Relaxed surfaces of SrPdO3 (Pbca)

Miller indices refer to the conventional cell with roughly a = 5.4 Å, b = 10.6 Å, c = 9.4 Å. A slab's termination, or an adsorbate's site, needn't be the most stable one. Unless it was free, the lattice is the bulk crystal's, which may come from another functional.

A (021) slab (72 O, 24 Pd and 24 Sr atoms), relaxed in r2SCAN:
120
Lattice="5.3749 0 0 0 21.7264 0 0 0 27.8957" pbc="T T F"
O 4.653 6.709 7.713
O 3.409 17.573 7.713
O 4.655 1.227 7.806
O 3.407 12.09 7.806
Sr 4.026 3.938 8.044
Sr 4.029 9.414 7.981
Sr 4.037 14.801 8.044
Sr 4.034 20.277 7.981
O 2.035 5.377 8.53
O 2.034 8.055 8.531
O 0.652 16.241 8.53
O 0.653 18.918 8.531
O 2.038 2.551 8.638
O 0.655 10.742 8.615
O 0.65 13.415 8.638
O 2.032 21.605 8.615
Pd 0.662 6.717 9.174
Pd 3.337 6.714 9.227
Pd 2.026 17.58 9.174
Pd 4.726 17.577 9.227
Pd 0.662 1.211 9.275
Pd 3.337 1.208 9.326
Pd 2.025 12.074 9.275
Pd 4.725 12.071 9.326
O 4.716 2.515 10.048
O 4.719 5.409 9.952
O 4.718 8.019 9.953
O 3.342 10.757 10.036
O 3.346 13.379 10.048
O 3.343 16.272 9.952
O 3.344 18.882 9.953
O 4.721 21.62 10.036
O 1.99 6.716 10.724
O 0.698 17.579 10.724
O 1.996 1.199 10.824
Sr 1.302 4.009 10.836
O 0.692 12.062 10.824
Sr 1.386 14.872 10.836
Sr 1.342 9.39 10.878
Sr 1.345 20.253 10.878
Sr 4.002 6.745 12.348
Sr 4.06 17.608 12.348
Sr 4.012 1.282 12.409
O 3.312 4.041 12.383
Sr 4.05 12.145 12.409
O 4.75 14.904 12.383
O 4.749 9.418 12.515
O 3.314 20.281 12.515
O 0.615 5.358 13.123
O 2.072 16.221 13.123
O 0.621 2.759 13.161
O 2.073 10.724 13.249
O 2.066 13.622 13.161
O 0.615 21.587 13.249
O 2.064 8.133 13.285
O 0.623 18.996 13.285
Pd 1.985 4.07 13.884
Pd 4.673 4.065 13.885
Pd 0.702 14.933 13.884
Pd 3.39 14.928 13.885
Pd 0.702 9.44 14.011
Pd 3.39 9.434 14.012
Pd 1.985 20.303 14.011
Pd 4.673 20.297 14.012
O 3.302 2.781 14.647
O 3.311 5.372 14.611
O 4.76 13.644 14.647
O 4.752 16.235 14.611
O 4.754 10.746 14.735
O 3.308 21.609 14.735
O 4.76 8.146 14.772
O 3.303 19.009 14.772
O 0.626 4.086 15.381
O 2.061 14.949 15.381
Sr 1.325 1.359 15.486
Sr 1.373 6.76 15.548
O 2.063 9.463 15.513
Sr 1.363 12.222 15.486
Sr 1.314 17.623 15.548
O 0.625 20.326 15.513
Sr 4.033 4.115 17.018
Sr 4.03 14.978 17.018
O 4.683 1.442 17.071
Sr 4.073 9.496 17.06
O 3.379 12.305 17.071
Sr 3.989 20.359 17.06
O 3.385 6.789 17.172
O 4.677 17.652 17.172
O 2.028 0.126 17.848
O 0.659 10.989 17.848
O 2.033 2.747 17.86
O 0.657 5.486 17.942
O 0.656 8.095 17.943
O 0.654 13.61 17.86
O 2.03 16.349 17.942
O 2.032 18.959 17.943
Pd 0.65 1.434 18.57
Pd 3.35 1.431 18.621
Pd 2.038 12.297 18.57
Pd 4.713 12.294 18.621
Pd 2.038 6.791 18.669
Pd 4.713 6.787 18.722
Pd 0.649 17.654 18.669
Pd 3.349 17.651 18.722
O 4.725 0.09 19.257
O 4.72 2.763 19.281
O 3.337 10.953 19.257
O 3.343 13.626 19.281
O 3.34 5.45 19.364
O 3.34 8.127 19.366
O 4.722 16.313 19.364
O 4.722 18.99 19.366
Sr 1.346 4.09 19.915
Sr 1.349 9.566 19.852
Sr 1.341 14.953 19.915
Sr 1.338 20.429 19.852
O 1.968 1.414 20.089
O 0.719 12.278 20.089
O 0.722 6.795 20.182
O 1.965 17.658 20.182

A (001) slab (48 O, 16 Pd and 16 Sr atoms), relaxed in r2SCAN:
80
Lattice="5.3749 0 0 0 10.7131 0 0 0 32.7343" pbc="T T F"
O 0.73 1.263 7.758
O 1.958 6.619 7.758
Sr 1.346 3.947 7.984
Sr 1.341 9.304 7.984
O 3.342 2.604 8.572
O 4.718 5.287 8.576
O 4.72 7.96 8.572
O 3.345 10.643 8.576
Pd 4.718 1.269 9.22
Pd 3.344 6.626 9.22
Pd 2.042 1.266 9.279
Pd 0.645 6.623 9.279
O 0.659 2.574 9.997
O 2.032 5.317 10.004
O 2.028 7.931 9.997
O 0.656 10.674 10.004
O 3.392 1.276 10.769
O 4.671 6.632 10.769
Sr 4.036 3.983 10.877
Sr 4.026 9.34 10.877
Sr 1.376 1.377 12.409
Sr 1.312 6.734 12.409
O 0.644 4.09 12.509
O 2.044 9.447 12.509
O 4.744 0.038 13.248
O 3.318 5.395 13.248
O 3.321 2.801 13.268
O 4.742 8.158 13.268
Pd 2.001 4.102 14.01
Pd 4.688 4.102 14.002
Pd 0.687 9.459 14.01
Pd 3.374 9.459 14.002
O 2.054 0.048 14.746
O 0.634 5.405 14.746
O 0.635 2.811 14.762
O 2.053 8.168 14.762
O 3.33 4.107 15.5
O 4.732 9.464 15.5
Sr 4.051 1.383 15.58
Sr 4.011 6.74 15.58
O 0.643 1.249 17.235
Sr 1.364 3.973 17.154
O 2.044 6.606 17.235
Sr 1.324 9.33 17.154
O 3.322 2.545 17.972
O 4.741 5.308 17.989
O 4.74 7.902 17.972
O 3.321 10.665 17.989
Pd 2.001 1.254 18.733
Pd 4.688 1.254 18.724
Pd 0.686 6.611 18.733
Pd 3.374 6.611 18.724
O 0.633 2.556 19.466
O 2.057 5.318 19.487
O 2.054 7.912 19.466
O 0.631 10.675 19.487
O 3.331 1.266 20.225
O 4.731 6.623 20.225
Sr 4.063 3.979 20.325
Sr 3.999 9.336 20.325
Sr 1.349 1.373 21.857
Sr 1.339 6.73 21.857
O 0.704 4.081 21.965
O 1.983 9.437 21.965
O 4.719 0.039 22.73
O 3.347 2.782 22.737
O 3.343 5.396 22.73
O 4.716 8.139 22.737
Pd 2.031 4.087 23.515
Pd 4.73 4.091 23.455
Pd 0.657 9.444 23.515
Pd 3.332 9.447 23.455
O 2.03 0.07 24.158
O 0.655 2.753 24.162
O 0.657 5.427 24.158
O 2.033 8.109 24.162
Sr 4.034 1.41 24.75
Sr 4.029 6.766 24.75
O 3.417 4.094 24.976
O 4.645 9.45 24.976

A (121) slab (72 O, 24 Pd and 24 Sr atoms), relaxed in r2SCAN with the first 46 atoms held:
120
Lattice="10.8722 0 0 5.3143 14.2157 0 0 0 25.98" pbc="T T F"
O 7.705 8.772 11.111
O 5.75 10.478 11.134
O 14.468 12.452 11.221
O 12.515 14.151 11.238
O 6.329 3.135 11.403
O 4.376 4.835 11.42
O 13.094 6.809 11.507
O 11.138 8.515 11.53
Pd 4.376 2.859 11.714
Pd 11.141 6.538 11.823
O 4.35 0.858 12.036
O 2.402 2.571 12.049
O 11.114 4.539 12.144
O 9.166 6.245 12.154
O 5.071 7.724 12.312
O 11.837 11.403 12.423
Pd 6.38 9.211 12.58
Sr 6.757 5.565 12.749
Pd 13.144 12.89 12.69
Sr 10.865 2.074 12.804
Sr 13.503 9.16 12.829
O 7.703 10.726 12.815
Sr 9.396 12.651 12.774
O 9.156 0.19 12.925
O 7.031 14.026 13.237
O 8.483 3.49 13.346
Sr 2.683 5.055 13.333
Sr 6.791 1.564 13.388
Sr 9.429 8.651 13.412
Sr 5.322 12.142 13.357
Pd 3.042 1.325 13.472
Pd 9.807 5.005 13.581
O 4.349 2.813 13.738
O 11.115 6.491 13.85
O 7.02 7.971 14.008
O 5.072 9.677 14.018
O 13.785 11.644 14.112
O 11.836 13.358 14.126
Pd 5.046 7.678 14.338
Pd 11.81 11.357 14.448
O 5.048 5.701 14.632
O 3.093 7.407 14.655
O 11.811 9.381 14.742
O 9.858 11.08 14.759
O 3.672 0.064 14.924
O 1.719 1.764 14.941
O 1.022 0.403 8.086
O 9.032 6.045 8.131
O 7.075 7.833 8.086
O 4.807 9.849 8.122
O 13.672 11.58 8.132
Pd 7.159 5.972 8.271
Pd 13.829 9.713 8.346
O 7.097 3.894 8.606
O 5.087 5.667 8.594
O 2.909 7.635 8.686
O 11.764 9.384 8.698
O 7.709 10.878 8.794
O 9.172 0.101 8.926
Sr 5.186 12.219 8.859
O 10.372 13.696 8.918
Sr 9.311 8.409 9.025
Pd 8.999 12.409 9.029
Pd 10.663 1.486 9.058
Sr 6.785 1.506 9.333
O 11.788 3.061 9.263
Sr 2.651 5.15 9.378
O 4.392 2.888 9.697
Sr 5.306 8.101 9.732
O 11.185 6.546 9.824
Sr 2.627 1.101 9.868
Pd 5.727 4.395 9.935
Sr 9.541 4.502 9.941
Sr 12.101 11.776 9.919
Pd 12.443 8.104 10.04
O 7.04 5.85 10.207
O 13.718 9.611 10.293
O 9.653 11.175 10.405
O 7.664 12.762 10.419
O 9.17 2.166 10.451
O 0.228 0.481 10.657
Pd 7.68 10.756 10.781
Pd 9.15 0.2 10.903
O 10.434 3.74 15.023
O 8.465 5.423 15.065
Pd 7.029 13.997 15.275
Pd 8.49 3.452 15.378
O 7.034 11.984 15.615
O 6.51 3.138 15.725
O 15.945 13.71 15.661
O 8.526 1.458 15.784
O 2.413 4.681 15.869
O 9.27 8.299 15.926
Pd 3.731 6.156 16.122
Sr 4.047 2.537 16.223
Sr 6.961 9.427 16.184
Pd 10.479 9.829 16.233
Sr 13.512 13.212 16.15
Sr 10.985 6.272 16.299
O 5.026 7.693 16.349
O 11.811 11.35 16.462
Sr 13.565 9.144 16.779
Sr 9.556 12.769 16.817
Sr 6.688 5.564 16.911
Sr 11.069 2.316 17.006
Pd 5.702 12.396 17.077
O 6.065 0.324 17.221
Pd 7.131 1.894 17.199
O 15.067 11.265 17.176
O 7.097 13.873 17.263
O 8.397 3.467 17.375
O 4.38 4.844 17.475
O 13.27 6.69 17.457
O 9.116 10.374 17.548
O 11.163 8.655 17.648
Pd 2.312 4.613 17.816
O 2.406 2.714 17.971
O 11.294 4.555 17.988
Pd 9.208 8.232 18.038
O 7.465 7.646 18.062

A (102) slab (72 O, 24 Pd and 24 Sr atoms), relaxed in r2SCAN:
120
Lattice="10.7131 0 0 0 14.3134 0 0 0 25.7656" pbc="T T F"
O 10.708 1.712 7.905
O 2.655 1.769 7.908
O 2.701 8.925 7.908
O 5.362 8.869 7.905
Pd 1.307 3.083 8.068
Pd 4.05 10.24 8.068
O 2.644 4.679 8.444
O 10.639 4.653 8.425
O 2.712 11.835 8.444
O 5.43 11.81 8.425
O 6.694 6.161 8.627
O 9.375 13.318 8.627
O 6.531 2.269 8.729
Sr 3.954 6.959 8.745
O 9.539 9.425 8.729
Sr 1.403 14.116 8.745
Pd 6.716 4.134 8.813
Pd 9.354 11.291 8.813
Sr 9.397 6.807 9.112
Sr 6.672 13.963 9.112
O 4.11 0.021 9.562
O 1.247 7.178 9.562
Sr 3.972 2.642 9.72
Sr 9.436 2.633 9.707
Sr 1.384 9.799 9.72
Sr 6.634 9.79 9.707
Pd 1.277 5.18 9.779
Pd 4.079 12.336 9.779
O 1.303 3.199 10.016
O 4.054 10.355 10.016
O 5.415 4.639 10.249
O 7.991 4.741 10.229
O 10.655 11.795 10.249
O 8.078 11.897 10.229
Pd 6.625 6.194 10.616
Pd 9.444 13.35 10.616
O 8.172 0.55 10.941
O 7.898 7.707 10.941
O 0.057 0.49 10.951
O 5.299 7.647 10.951
O 10.636 5.738 11.241
O 5.434 12.895 11.241
O 2.535 5.721 11.288
O 2.822 12.878 11.288
Pd 4.12 0.049 11.557
Pd 1.237 7.206 11.557
O 2.81 1.566 11.921
O 5.412 1.59 11.897
O 2.547 8.722 11.921
O 10.657 8.747 11.897
O 9.489 3.044 12.189
O 6.58 10.2 12.189
Pd 9.472 1.052 12.418
Pd 6.597 8.209 12.418
Sr 1.412 3.63 12.607
Sr 3.944 10.786 12.607
Sr 6.734 3.634 12.668
O 6.621 6.205 12.658
Sr 9.336 10.791 12.668
O 9.449 13.362 12.658
O 4.092 4.072 13.107
Sr 3.98 6.642 13.098
O 1.265 11.228 13.107
Sr 1.377 13.799 13.098
Sr 9.301 6.647 13.158
Sr 6.769 13.804 13.158
Pd 4.116 2.068 13.347
Pd 1.241 9.225 13.347
O 4.133 0.076 13.576
O 1.224 7.233 13.576
O 8.166 1.554 13.844
O 7.904 8.711 13.844
O 0.056 1.53 13.868
O 5.301 8.686 13.868
Pd 9.476 3.071 14.209
Pd 6.593 10.227 14.209
O 0.077 4.539 14.525
O 8.178 4.555 14.478
O 5.279 11.695 14.525
O 7.891 11.712 14.478
O 2.815 2.57 14.824
O 5.414 2.63 14.814
O 2.541 9.727 14.824
O 10.656 9.787 14.814
Pd 4.088 4.083 15.149
Pd 1.269 11.24 15.149
O 2.722 5.536 15.537
O 5.298 5.638 15.517
O 2.635 12.693 15.537
O 0.058 12.795 15.517
O 9.41 7.078 15.75
O 6.659 14.235 15.75
Sr 9.329 0.478 16.045
Pd 9.436 5.097 15.986
Sr 6.741 7.635 16.045
Pd 6.634 12.254 15.986
Sr 4.079 0.487 16.059
Sr 1.277 7.644 16.059
O 9.466 3.099 16.204
O 6.603 10.256 16.204
Sr 1.316 3.47 16.653
Sr 4.041 10.627 16.653
O 1.174 0.851 17.037
Sr 6.759 3.318 17.021
Pd 3.997 6.142 16.953
O 4.182 8.008 17.037
Sr 9.31 10.474 17.021
Pd 1.359 13.299 16.953
O 4.019 4.116 17.139
O 1.338 11.272 17.139
O 0.074 5.624 17.34
O 8.069 5.598 17.322
O 5.283 12.78 17.34
O 8.001 12.755 17.322
Pd 6.663 0.037 17.698
Pd 9.406 7.193 17.698
O 5.351 1.408 17.861
O 8.012 1.351 17.858
O 8.058 8.508 17.858
O 0.005 8.564 17.861

A (102) slab (72 O, 24 Pd and 24 Sr atoms), relaxed in r2SCAN:
120
Lattice="10.7131 0 0 0 14.3134 0 0 0 25.7656" pbc="T T F"
O 10.696 1.709 7.916
O 2.646 1.77 7.924
O 2.711 8.927 7.924
O 5.374 8.866 7.916
Pd 1.29 3.074 8.079
Pd 4.067 10.23 8.079
O 10.623 4.64 8.43
O 2.622 4.671 8.435
O 2.735 11.828 8.435
O 5.446 11.797 8.43
O 6.699 6.183 8.637
O 9.371 13.34 8.637
O 6.631 2.269 8.757
Pd 6.699 4.152 8.796
Sr 3.962 6.942 8.78
O 9.439 9.426 8.757
Pd 9.371 11.309 8.796
Sr 1.394 14.099 8.78
Sr 9.371 6.811 9.122
Sr 6.698 13.968 9.122
O 4.131 0.023 9.55
O 1.226 7.18 9.55
Sr 3.98 2.649 9.726
Sr 9.383 2.615 9.71
Sr 1.376 9.806 9.726
Sr 6.687 9.772 9.71
Pd 1.262 5.181 9.775
Pd 4.094 12.337 9.775
O 1.293 3.203 10.023
O 4.063 10.36 10.023
O 5.365 4.683 10.214
O 10.705 11.84 10.214
O 7.959 4.715 10.261
O 8.111 11.872 10.261
Pd 6.617 6.19 10.626
Pd 9.452 13.347 10.626
O 0.052 0.502 10.955
O 8.163 0.529 10.976
O 5.305 7.658 10.955
O 7.907 7.686 10.976
O 10.634 5.738 11.242
O 5.436 12.895 11.242
O 2.532 5.733 11.269
O 2.825 12.89 11.269
Pd 4.126 0.055 11.546
Pd 1.23 7.212 11.546
O 2.82 1.579 11.897
O 5.424 1.591 11.891
O 2.536 8.735 11.897
O 10.646 8.748 11.891
O 9.482 3.036 12.201
O 6.587 10.193 12.201
Pd 9.476 1.044 12.433
Pd 6.593 8.201 12.433
Sr 1.409 3.627 12.605
Sr 3.947 10.783 12.605
Sr 6.743 3.639 12.669
O 6.599 6.198 12.672
Sr 9.327 10.795 12.669
O 9.471 13.354 12.672
O 4.114 4.079 13.094
Sr 3.97 6.638 13.097
O 1.243 11.236 13.094
Sr 1.386 13.795 13.097
Sr 9.304 6.65 13.161
Sr 6.766 13.807 13.161
Pd 4.12 2.076 13.332
Pd 1.237 9.233 13.332
O 4.126 0.084 13.565
O 1.231 7.241 13.565
O 0.068 1.529 13.874
O 8.177 1.541 13.868
O 5.289 8.686 13.874
O 7.893 8.698 13.868
Pd 9.483 3.065 14.219
Pd 6.587 10.221 14.219
O 0.079 4.539 14.523
O 8.181 4.544 14.496
O 5.277 11.695 14.523
O 7.888 11.701 14.496
O 2.806 2.591 14.789
O 5.408 2.618 14.811
O 2.55 9.748 14.789
O 10.662 9.775 14.811
Pd 4.096 4.087 15.14
Pd 1.261 11.243 15.14
O 2.754 5.561 15.505
O 2.602 12.718 15.505
O 5.348 5.593 15.552
O 0.009 12.75 15.552
O 9.42 7.074 15.743
O 6.65 14.23 15.743
Sr 9.337 0.471 16.04
Pd 9.451 5.096 15.991
Sr 6.733 7.628 16.04
Pd 6.619 12.253 15.991
Sr 4.026 0.505 16.055
Sr 1.33 7.662 16.055
O 9.487 3.097 16.216
O 6.582 10.254 16.216
Sr 1.342 3.465 16.643
Sr 4.015 10.622 16.643
O 1.274 0.851 17.009
Sr 6.751 3.335 16.986
Pd 4.014 6.125 16.97
O 4.082 8.008 17.009
Sr 9.319 10.491 16.986
Pd 1.342 13.282 16.97
O 4.014 4.094 17.129
O 1.343 11.25 17.129
O 0.09 5.637 17.336
O 8.091 5.605 17.331
O 5.267 12.793 17.336
O 7.978 12.762 17.331
Pd 6.646 0.046 17.686
Pd 9.423 7.203 17.686
O 8.003 1.35 17.841
O 5.339 1.411 17.85
O 8.067 8.506 17.841
O 0.017 8.568 17.85

A (121) slab (72 O, 24 Pd and 24 Sr atoms), relaxed in r2SCAN with the first 48 atoms held:
120
Lattice="10.8722 0 0 5.3143 14.2157 0 0 0 25.7982" pbc="T T F"
O 10.362 11.843 10.929
O 0.938 1.307 11.039
O 8.407 13.549 10.952
O 9.858 3.007 11.056
O 8.986 6.206 11.221
O 7.033 7.906 11.238
O 4.879 9.88 11.325
O 13.796 11.586 11.348
Pd 7.033 5.93 11.532
Pd 13.798 9.609 11.642
O 7.008 3.929 11.854
O 5.059 5.642 11.868
O 2.899 7.61 11.962
O 11.824 9.316 11.972
O 7.729 10.795 12.13
O 9.18 0.258 12.242
Pd 9.037 12.282 12.399
Pd 10.487 1.746 12.508
Sr 6.739 1.507 12.592
Sr 2.65 5.145 12.623
Sr 9.414 8.636 12.568
Sr 5.288 12.231 12.647
O 10.36 13.797 12.634
O 11.813 3.261 12.743
O 4.374 2.881 13.055
Sr 2.665 0.997 13.176
Sr 9.448 4.636 13.206
O 11.141 6.561 13.165
Sr 5.34 8.126 13.151
Sr 12.087 11.722 13.231
Pd 5.699 4.396 13.29
Pd 12.464 8.076 13.4
O 7.007 5.884 13.557
O 13.772 9.562 13.668
O 9.677 11.042 13.826
O 7.73 12.748 13.836
O 0.255 0.5 13.931
O 9.179 2.213 13.944
Pd 7.703 10.749 14.157
Pd 9.153 0.212 14.266
O 7.705 8.772 14.45
O 5.75 10.478 14.473
O 14.468 12.452 14.56
O 12.515 14.151 14.577
O 6.329 3.135 14.742
O 4.376 4.835 14.759
O 13.094 6.809 14.846
O 11.138 8.515 14.869
O 9.69 10.895 7.875
O 7.426 12.863 7.925
O 10.991 0.412 7.997
O 11.664 9.13 7.961
Pd 9.783 9.036 8.064
Pd 5.564 12.732 8.134
O 9.75 6.945 8.433
O 7.715 8.712 8.397
O 5.528 10.661 8.482
O 14.38 12.424 8.501
O 10.425 13.866 8.605
O 11.771 3.362 8.714
Pd 6.374 1.206 8.806
O 7.429 2.783 8.754
O 3.769 6.024 8.84
Sr 11.928 11.512 8.809
Pd 2.294 4.844 8.883
Sr 2.366 0.825 8.957
Sr 9.327 4.547 9.144
Sr 5.308 8.215 9.172
O 7.038 5.96 9.518
Sr 7.927 11.125 9.542
O 13.826 9.596 9.643
Pd 8.372 7.461 9.749
Sr 9.409 0.507 9.776
Sr 5.329 4.105 9.817
Pd 4.207 11.151 9.849
Sr 12.013 7.71 9.865
O 9.675 8.933 10.01
O 5.491 12.666 10.086
O 5.016 1.621 10.211
O 12.307 14.169 10.239
O 2.907 3.543 10.325
O 11.816 5.262 10.367
Pd 10.347 13.821 10.596
Pd 11.82 3.277 10.704
Pd 4.367 2.865 15.094
Pd 11.153 6.537 15.202
O 4.37 0.88 15.431
O 2.408 2.6 15.473
O 11.171 4.521 15.587
O 9.194 6.188 15.559
O 5.138 7.692 15.712
O 11.825 11.425 15.788
Pd 6.422 9.207 15.949
Sr 9.488 12.647 15.933
Sr 10.858 2.037 15.981
Sr 6.778 5.635 16.022
Pd 13.129 12.897 16.049
O 7.675 10.762 16.155
O 9.149 0.182 16.28
Sr 13.574 9.233 16.256
Sr 5.32 12.143 16.626
Sr 6.86 1.595 16.655
Sr 2.948 5.317 16.842
Pd 3.02 1.298 16.915
O 1.545 0.118 16.958
O 8.757 3.359 17.045
Pd 9.813 4.936 16.992
Sr 9.572 8.846 16.989
O 4.415 2.78 17.084
O 11.076 6.492 17.193
O 7.121 7.934 17.297
O 5.1 9.696 17.317
O 13.786 11.645 17.401
O 11.751 13.413 17.365
Pd 5.064 7.626 17.664
Pd 11.718 11.322 17.735
O 5.195 5.73 17.801
O 9.836 11.228 17.837
O 3.203 7.495 17.873
O 11.811 9.463 17.924

A (120) slab (72 O, 24 Pd and 24 Sr atoms), relaxed in r2SCAN with the first 54 atoms held:
120
Lattice="9.4507 0 0 0 15.1765 0 0 0 27.805" pbc="T T F"
O 7.839 3.384 11.536
O 3.857 5.153 11.494
O 3.113 10.915 11.478
Pd 2.359 12.765 11.465
Pd 7.091 1.5 11.583
O 5.593 9.059 11.607
O 6.339 14.826 11.598
Pd 2.366 4.21 12.428
O 1.614 6.061 12.413
O 0.868 11.828 12.404
O 8.583 0.558 12.517
O 3.113 2.327 12.475
Pd 7.085 8.122 12.546
O 7.839 9.972 12.533
O 6.339 6.24 12.592
Sr 3.942 7.578 12.911
Sr 3.942 15.14 12.937
Sr 5.509 3.843 12.971
Sr 5.509 11.405 12.997
O 3.112 12.744 13.316
O 6.337 1.48 13.433
O 0.868 3.25 13.391
O 1.612 9.011 13.375
Pd 2.366 10.862 13.362
O 8.583 7.156 13.504
O 7.837 12.922 13.495
Pd 7.085 14.773 13.48
Pd 2.359 2.307 14.325
O 3.112 4.158 14.31
O 3.857 9.924 14.301
O 1.612 0.423 14.372
Pd 7.091 6.218 14.443
O 6.337 8.069 14.43
O 5.593 13.831 14.414
O 7.837 4.336 14.489
Sr 0.784 5.675 14.808
Sr 0.784 13.237 14.835
Sr 8.667 1.94 14.868
Sr 8.667 9.502 14.894
O 1.614 10.84 15.213
O 3.857 1.346 15.288
O 3.113 7.108 15.273
Pd 2.359 8.958 15.259
O 7.839 14.753 15.33
O 5.593 5.252 15.401
O 6.339 11.019 15.392
Pd 7.091 12.87 15.377
Pd 2.366 0.403 16.223
O 1.614 2.254 16.207
O 0.868 8.021 16.198
Pd 7.085 4.315 16.34
O 7.839 6.165 16.327
O 8.583 11.927 16.311
O 3.113 13.696 16.269
O 4.054 8.706 7.849
O 5.347 12.772 8.014
Pd 2.494 8.026 8.639
O 1.706 9.723 8.713
O 3.266 6.036 8.759
Pd 6.915 11.996 8.788
O 6.214 10.056 8.874
Sr 3.776 11.063 8.895
O 7.778 13.694 8.862
Sr 5.82 14.91 9.204
O 2.562 1.422 9.28
Sr 5.605 7.513 9.294
Sr 3.719 3.598 9.444
O 6.802 5.248 9.374
Pd 2.39 14.731 9.539
Pd 7.134 3.417 9.599
O 0.911 7.086 9.648
O 1.741 12.831 9.579
O 7.855 1.516 9.739
O 8.501 11.042 9.748
O 5.573 2.355 10.524
Pd 2.37 6.113 10.515
O 3.172 7.919 10.463
O 3.838 13.806 10.527
O 1.568 4.243 10.57
Pd 7.063 10.047 10.641
O 6.314 11.895 10.634
O 7.81 8.161 10.671
Sr 0.692 9.507 10.903
Sr 8.735 13.249 11.032
Sr 0.698 1.9 11.098
Sr 8.705 5.817 11.13
O 1.575 14.671 11.355
O 6.3 2.409 16.45
Sr 5.424 0.003 16.707
Sr 3.979 11.263 16.675
Sr 4.009 3.831 16.773
Sr 5.417 7.573 16.902
O 3.084 8.919 17.134
O 1.589 5.185 17.171
Pd 2.338 7.033 17.164
O 6.293 12.837 17.236
O 8.563 3.274 17.278
O 7.897 9.161 17.342
Pd 7.095 10.967 17.29
O 0.848 14.725 17.281
O 3.129 0.388 18.067
O 3.776 6.038 18.057
O 6.466 4.249 18.226
O 5.637 9.994 18.157
Pd 2.408 13.663 18.207
Pd 7.115 2.35 18.266
O 2.077 11.832 18.431
Sr 8.445 13.482 18.361
O 7.287 0.482 18.525
Sr 0.879 9.567 18.511
Sr 1.095 2.17 18.601
O 3.052 3.386 18.943
Sr 8.501 6.018 18.91
O 1.488 7.024 18.931
Pd 2.19 5.084 19.017
O 7.991 11.044 19.046
O 6.431 7.357 19.092
Pd 7.219 9.054 19.166
O 0.622 4.308 19.791
O 8.779 8.375 19.956
